Relaxed structures: R-3m CuAlO2(01-12) on R-3m CuInO2(11-20)

4 cells of CuAlO2(01-12) on 2 of CuInO2(11-20), with [2-1-10] along [1-100]; the film is strained by +3.9% and −4.5% in the plane and +0.5% along its normal. The learned potential PET-MAD placed the film on the substrate, for up to three pairs of terminations. DFT then relaxed up to 6 Å on each side of the interface, with the rest of the substrate held and the rest of the film rigid, and the same atoms of each slab alone.

The interface (32 Al, 60 Cu, 28 In and 120 O atoms), relaxed in r2SCAN+rVV10:
240
Lattice="5.7145 0 0 -1.9048 11.572 0 0 0 56" pbc="T T F"
O 2.681 1.81 7.511
O 4.939 3.952 7.5
O -1.129 7.596 7.511
O 1.13 9.738 7.5
In 0.952 2.88 7.596
Cu 4.762 5.774 7.63
In 2.857 8.666 7.596
Cu 0.952 11.56 7.63
In 3.81 2.888 9.027
In 0 8.674 9.027
O -0.039 1.803 9.173
O 1.943 3.97 9.167
Cu 1.902 5.779 9.244
O 1.866 7.589 9.173
O 3.848 9.756 9.167
Cu 3.807 11.565 9.244
O 4.761 3.953 10.748
Cu -0.948 5.783 10.739
O 0.951 9.739 10.748
Cu 0.957 11.569 10.739
O 2.86 1.829 10.751
In 0.953 2.891 10.779
O -0.95 7.615 10.751
In 2.858 8.677 10.779
Cu 0 0 12.395
O 0 1.831 12.395
In 3.81 2.893 12.395
O 1.905 3.955 12.395
Cu 1.905 5.786 12.395
O 1.905 7.617 12.395
In 0 8.679 12.395
O 3.81 9.741 12.395
Cu 2.857 0 14.045
O 2.857 1.831 14.045
In 0.952 2.893 14.045
O 4.762 3.955 14.045
Cu -0.952 5.786 14.045
O -0.952 7.617 14.045
In 2.857 8.679 14.045
O 0.952 9.741 14.045
Cu 0 0 15.694
O 0 1.831 15.694
In 3.81 2.893 15.694
O 1.905 3.955 15.694
Cu 1.905 5.786 15.694
O 1.905 7.617 15.694
In 0 8.679 15.694
O 3.81 9.741 15.694
Cu 2.857 0 17.344
O 2.857 1.831 17.344
In 0.952 2.893 17.344
O 4.762 3.955 17.344
Cu -0.952 5.786 17.344
O -0.952 7.617 17.344
In 2.857 8.679 17.344
O 0.952 9.741 17.344
Cu 0 0 18.994
O 0 1.831 18.994
In 3.81 2.893 18.994
O 1.905 3.955 18.994
Cu 1.905 5.786 18.994
O 1.905 7.617 18.994
In 0 8.679 18.994
O 3.81 9.741 18.994
Cu 2.857 0 20.643
O 2.857 1.831 20.643
In 0.952 2.893 20.643
O 4.762 3.955 20.643
Cu -0.952 5.786 20.643
O -0.952 7.617 20.643
In 2.857 8.679 20.643
O 0.952 9.741 20.643
Cu 0 0 22.293
O 0 1.831 22.293
In 3.81 2.893 22.293
O 1.905 3.955 22.293
Cu 1.905 5.786 22.293
O 1.905 7.617 22.293
In 0 8.679 22.293
O 3.81 9.741 22.293
Cu 2.857 0 23.943
O 2.857 1.831 23.943
In 0.952 2.893 23.943
O 4.762 3.955 23.943
Cu -0.952 5.786 23.943
O -0.952 7.617 23.943
In 2.857 8.679 23.943
O 0.952 9.741 23.943
O -0.039 1.814 25.513
O 1.923 7.529 25.477
In 3.79 2.851 25.599
Cu 1.9 5.7 25.565
In 0.047 8.63 25.561
O 3.858 9.693 25.641
Cu 3.807 11.545 25.604
O 1.868 3.883 25.694
O 2.69 1.663 27.121
Cu 0.877 11.403 27.125
O -0.905 7.475 27.2
In 2.934 8.483 27.151
O 1.086 9.586 27.219
In 0.867 2.762 27.348
Cu 4.671 5.631 27.297
O 4.665 3.801 27.409
O 5.404 1.271 28.272
O 2.015 7.232 28.485
In 3.736 2.365 28.801
Cu 2.064 5.458 28.83
In 0.271 8.27 28.779
Cu -1.504 11.311 28.902
O 1.933 3.66 29.211
O -0.83 9.788 29.591
O 3.227 2.181 30.865
O 0.224 2.264 30.885
O 0.647 8.049 30.905
O 3.487 8.023 30.981
Al 1.701 3.325 31.156
Al -0.821 9.187 31.341
Cu 2.943 0.447 31.445
Cu -0.012 0.506 31.405
Cu 3.331 6.249 31.352
Cu 0.482 6.278 31.401
Al 4.612 3.243 31.567
Al 2.115 8.999 31.56
O 3.189 4.448 31.794
O 0.294 4.501 31.835
O 0.744 10.269 31.909
O 3.505 10.315 31.942
O 1.721 2.915 33.169
O -0.73 8.719 33.242
O 4.571 2.902 33.322
O 2.119 8.682 33.344
Cu 1.476 1.17 33.735
Al 0.318 4.047 33.748
Al 3.128 4.04 33.74
Cu -0.935 6.95 33.749
Cu 4.321 1.142 33.826
Cu 1.923 6.927 33.822
Al 0.703 9.838 33.776
Al 3.587 9.846 33.781
O 1.729 5.167 34.278
O 4.583 5.181 34.263
O -0.685 10.992 34.298
O 2.166 10.964 34.312
O 0.285 3.57 35.595
O 3.132 3.57 35.595
O 0.732 9.356 35.613
O 3.605 9.357 35.611
Cu 0.046 1.809 36.133
Cu 2.903 1.809 36.133
Al 1.714 4.702 36.135
Al 4.571 4.702 36.135
Cu 0.522 7.595 36.133
Cu 3.379 7.595 36.133
Al -0.667 10.488 36.135
Al 2.19 10.488 36.135
O 2.698 0.057 36.667
O 5.555 0.057 36.667
O 0.317 5.843 36.667
O 3.174 5.843 36.667
O 1.739 4.233 37.972
O 4.596 4.233 37.972
O -0.643 10.019 37.972
O 2.215 10.019 37.972
Cu 1.53 2.481 38.503
Cu 4.387 2.481 38.503
Al 0.341 5.374 38.504
Al 3.198 5.374 38.504
Cu -0.851 8.267 38.503
Cu 2.006 8.267 38.503
Al 0.817 11.16 38.504
Al 3.674 11.16 38.504
O 1.325 0.729 39.036
O 4.182 0.729 39.036
O -1.056 6.515 39.036
O 1.801 6.515 39.036
O 0.365 4.905 40.342
O 3.222 4.905 40.342
O 0.841 10.691 40.342
O 3.699 10.691 40.342
Al 1.348 0.26 40.873
Al 4.206 0.26 40.873
Cu 0.157 3.153 40.872
Cu 3.014 3.153 40.872
Al 1.825 6.046 40.873
Al 4.682 6.046 40.873
Cu 0.633 8.939 40.872
Cu 3.49 8.939 40.872
O -0.049 1.401 41.406
O 2.808 1.401 41.406
O 0.427 7.187 41.406
O 3.285 7.187 41.406
O 1.849 5.577 42.711
O 4.706 5.577 42.711
O -0.532 11.363 42.711
O 2.325 11.363 42.711
Al -0.025 0.932 43.243
Al 2.832 0.932 43.243
Cu 1.641 3.825 43.242
Cu 4.498 3.825 43.242
Al 0.451 6.718 43.243
Al 3.308 6.718 43.243
Cu -0.74 9.611 43.242
Cu 2.117 9.611 43.242
O 1.42 2.062 43.769
O 4.278 2.062 43.769
O -0.961 7.848 43.769
O 1.896 7.848 43.769
O -0.021 0.46 45.089
O 2.836 0.46 45.089
O 0.455 6.246 45.089
O 3.312 6.246 45.089
Al 1.422 1.583 45.62
Al 4.279 1.583 45.62
Cu 0.23 4.496 45.589
Cu 3.087 4.496 45.589
Al -0.96 7.369 45.62
Al 1.898 7.369 45.62
Cu 0.706 10.282 45.589
Cu 3.563 10.282 45.589
O 0.008 2.735 46.083
O 2.865 2.735 46.083
O 0.484 8.521 46.083
O 3.342 8.521 46.083
O 1.416 1.178 47.532
O 4.273 1.178 47.532
O -0.965 6.964 47.532
O 1.892 6.964 47.532
Al 0.032 2.463 47.911
Al 2.889 2.463 47.911
Al 0.508 8.249 47.911
Al 3.365 8.249 47.911
Cu 1.669 5.173 47.989
Cu 4.527 5.173 47.989
Cu -0.712 10.958 47.989
Cu 2.146 10.958 47.989
O 1.471 3.41 48.502
O 4.328 3.41 48.502
O -0.91 9.195 48.502
O 1.947 9.195 48.502

The strained slab of R-3m CuAlO2(01-12) alone (32 Al, 32 Cu and 64 O atoms), relaxed in r2SCAN+rVV10:
128
Lattice="5.7145 0 0 -1.9048 11.572 0 0 0 30.72" pbc="T T F"
O 0.217 2.246 6.548
O 3.075 2.247 6.548
O 0.694 8.033 6.548
O 3.551 8.032 6.548
Cu 0.021 0.489 7.079
Cu 2.878 0.489 7.079
Al 1.657 3.19 7.141
Al 4.514 3.19 7.141
Cu 0.497 6.275 7.079
Cu 3.354 6.275 7.079
Al -0.724 8.976 7.141
Al 2.133 8.976 7.141
O 0.274 4.479 7.517
O 3.131 4.479 7.516
O 0.75 10.265 7.516
O 3.607 10.265 7.517
O 1.683 2.917 8.96
O 4.54 2.917 8.96
O -0.698 8.703 8.96
O 2.159 8.703 8.96
Al 0.268 4.071 9.426
Al 3.125 4.071 9.426
Al 0.744 9.857 9.426
Al 3.601 9.857 9.426
Cu 1.458 1.158 9.465
Cu 4.315 1.158 9.465
Cu -0.923 6.944 9.465
Cu 1.934 6.944 9.465
O 1.71 5.189 9.958
O 4.567 5.189 9.958
O -0.671 10.975 9.958
O 2.186 10.975 9.958
O 0.272 3.58 11.272
O 3.129 3.58 11.272
O 0.748 9.366 11.272
O 3.605 9.366 11.272
Cu 0.047 1.817 11.803
Cu 2.904 1.817 11.803
Al 1.714 4.711 11.805
Al 4.572 4.711 11.805
Cu 0.523 7.604 11.803
Cu 3.38 7.604 11.803
Al -0.667 10.497 11.805
Al 2.191 10.497 11.805
O 2.698 0.066 12.337
O 5.556 0.066 12.337
O 0.317 5.852 12.337
O 3.175 5.852 12.337
O 1.739 4.242 13.642
O 4.596 4.242 13.642
O -0.642 10.028 13.642
O 2.215 10.028 13.642
Cu 1.531 2.49 14.173
Cu 4.388 2.49 14.173
Al 0.341 5.383 14.174
Al 3.198 5.383 14.174
Cu -0.851 8.276 14.173
Cu 2.007 8.276 14.173
Al 0.817 11.169 14.174
Al 3.675 11.169 14.174
O 1.325 0.738 14.707
O 4.182 0.738 14.707
O -1.056 6.524 14.707
O 1.801 6.524 14.707
O 0.366 4.914 16.012
O 3.223 4.914 16.012
O 0.842 10.7 16.012
O 3.699 10.7 16.012
Al 1.349 0.269 16.544
Al 4.206 0.269 16.544
Cu 0.157 3.162 16.543
Cu 3.014 3.162 16.543
Al 1.825 6.055 16.544
Al 4.682 6.055 16.544
Cu 0.633 8.948 16.543
Cu 3.491 8.948 16.543
O -0.048 1.41 17.076
O 2.809 1.41 17.076
O 0.428 7.196 17.076
O 3.285 7.196 17.076
O 1.85 5.586 18.381
O 4.707 5.586 18.381
O -0.531 11.372 18.381
O 2.326 11.372 18.381
Al -0.024 0.941 18.913
Al 2.833 0.941 18.913
Cu 1.641 3.834 18.912
Cu 4.498 3.834 18.912
Al 0.452 6.727 18.913
Al 3.309 6.727 18.913
Cu -0.74 9.62 18.912
Cu 2.117 9.62 18.912
O 1.421 2.071 19.44
O 4.278 2.071 19.44
O -0.96 7.857 19.44
O 1.897 7.857 19.44
O -0.021 0.469 20.759
O 2.836 0.469 20.759
O 0.455 6.255 20.759
O 3.313 6.255 20.759
Al 1.422 1.592 21.29
Al 4.279 1.592 21.29
Cu 0.23 4.505 21.259
Cu 3.087 4.505 21.259
Al -0.959 7.378 21.29
Al 1.898 7.378 21.29
Cu 0.706 10.29 21.259
Cu 3.564 10.29 21.259
O 0.009 2.744 21.753
O 2.866 2.744 21.753
O 0.485 8.53 21.753
O 3.342 8.53 21.753
O 1.417 1.187 23.203
O 4.274 1.187 23.203
O -0.964 6.973 23.203
O 1.893 6.973 23.203
Al 0.032 2.472 23.582
Al 2.889 2.472 23.582
Al 0.508 8.258 23.582
Al 3.366 8.258 23.582
Cu 1.67 5.181 23.659
Cu 4.527 5.181 23.659
Cu -0.711 10.967 23.659
Cu 2.146 10.967 23.659
O 1.471 3.418 24.172
O 4.329 3.418 24.172
O -0.91 9.204 24.172
O 1.948 9.204 24.172
